Relaxed structures from a DFT study of interstitial Ir in IrAl (Pm-3m)

They can include metastable forms and reference structures, such as a clean host or a free molecule. Learned potentials proposed many of the starting structures, and made any amorphous part.

A periodic cell (Al54Ir55), relaxed in r2SCAN:
109
Lattice="8.9808 8.9808 0 8.9808 0 8.9808 8.9808 -8.9808 0" pbc="T T T"
Ir 5.996 -2.989 0.001
Ir 14.93 -3.028 0.023
Ir 6.048 -0.001 0
Ir 14.766 -0.002 0.037
Ir 5.996 2.986 0.001
Ir 14.93 3.025 0.023
Ir 0.806 -0.001 0.804
Al 16.515 -1.451 1.447
Al 16.515 1.448 1.447
Al 7.487 -4.484 1.494
Al 13.476 -4.483 1.501
Al 10.473 -4.433 1.491
Al 4.519 -1.506 1.499
Al 7.492 -1.493 1.488
Al 10.468 -1.483 1.486
Al 13.448 -1.496 1.504
Al 4.52 1.504 1.5
Al 7.493 1.491 1.488
Al 10.468 1.48 1.486
Al 13.448 1.493 1.504
Al 10.473 4.431 1.49
Al 7.487 4.481 1.494
Al 13.475 4.48 1.5
Al 10.625 -7.098 1.642
Al 10.624 7.096 1.641
Ir 8.98 -0.002 2.933
Ir 5.997 -3.005 2.984
Ir 8.98 -2.989 2.985
Ir 11.969 -2.967 2.986
Ir 14.976 -2.973 2.986
Ir 17.938 -3.028 3.031
Ir 2.963 -0.001 2.961
Ir 5.992 -0.001 2.989
Ir 11.973 -0.001 2.991
Ir 14.966 -0.001 2.996
Ir 5.997 3.002 2.984
Ir 8.98 2.986 2.985
Ir 11.969 2.964 2.986
Ir 14.975 2.971 2.986
Ir 17.938 3.025 3.032
Ir 12.055 -5.908 3.072
Ir 12.054 5.906 3.071
Ir 17.925 -0.001 3.196
Al 13.472 -7.523 4.489
Al 10.484 -4.483 4.493
Al 16.461 -4.483 4.486
Al 13.473 -4.398 4.489
Al 7.481 -1.507 4.461
Al 10.487 -1.496 4.465
Al 13.472 -1.482 4.489
Al 16.458 -1.496 4.514
Al 19.463 -1.506 4.517
Al 7.481 1.504 4.461
Al 10.486 1.493 4.465
Al 13.472 1.479 4.489
Al 16.458 1.494 4.514
Al 19.463 1.504 4.518
Al 13.472 4.395 4.489
Al 10.483 4.48 4.493
Al 16.461 4.48 4.486
Al 13.472 7.521 4.489
Ir 9.019 -0.002 5.783
Ir 14.89 -5.909 5.907
Ir 9.006 -3.028 5.947
Ir 9.007 3.025 5.947
Ir 14.89 5.905 5.907
Ir 11.969 -2.973 5.993
Ir 14.975 -2.967 5.992
Ir 17.964 -2.989 5.994
Ir 20.947 -3.005 5.995
Ir 6.02 -0.001 6.018
Ir 11.979 -0.001 5.983
Ir 14.971 -0.001 5.988
Ir 17.964 -0.001 6.046
Ir 20.953 -0.001 5.989
Ir 11.969 2.971 5.993
Ir 14.975 2.964 5.992
Ir 17.964 2.986 5.994
Ir 20.948 3.002 5.995
Al 16.32 -7.099 7.337
Al 16.32 7.095 7.336
Al 13.469 -4.483 7.478
Al 19.458 -4.484 7.484
Al 16.471 -4.433 7.488
Al 10.429 -1.45 7.532
Al 13.497 -1.496 7.475
Al 16.476 -1.483 7.493
Al 19.452 -1.493 7.49
Al 22.425 -1.507 7.479
Al 10.43 1.448 7.532
Al 13.497 1.494 7.475
Al 16.476 1.48 7.493
Al 19.452 1.491 7.491
Al 22.425 1.503 7.479
Al 16.471 4.43 7.488
Al 13.469 4.48 7.478
Al 19.458 4.481 7.485
Ir 8.177 -0.002 8.176
Ir 12.179 -0.001 8.942
Ir 17.963 -5.917 8.98
Ir 12.014 -3.028 8.955
Ir 17.963 -2.959 8.98
Ir 20.949 -2.989 8.978
Ir 17.963 -0.001 8.98
Ir 20.896 -0.001 8.978
Ir 12.015 3.025 8.955
Ir 17.963 2.956 8.98
Ir 20.949 2.986 8.978
Ir 17.962 5.914 8.979
